Relaxed structures from a DFT study of Nb3Br8 (R-3m)

They can include metastable forms and reference structures, such as a clean host or a free molecule. Learned potentials proposed many of the starting structures, and made any amorphous part.

A crystal (Nb3Br8), relaxed in rev-vdW-DF2:
{"group": "R-3m", "cell": {"a": 7.096, "c": 39.096}, "sites": [["Br", "6c", 0, 0, 0.2147], ["Br", "6c", 0, 0, 0.3651], ["Br", "18h", 0.0008, 0.5004, 0.206], ["Br", "18h", 0.0059, 0.5029, 0.6211], ["Nb", "18h", 0.0637, 0.5319, 0.0825]]}
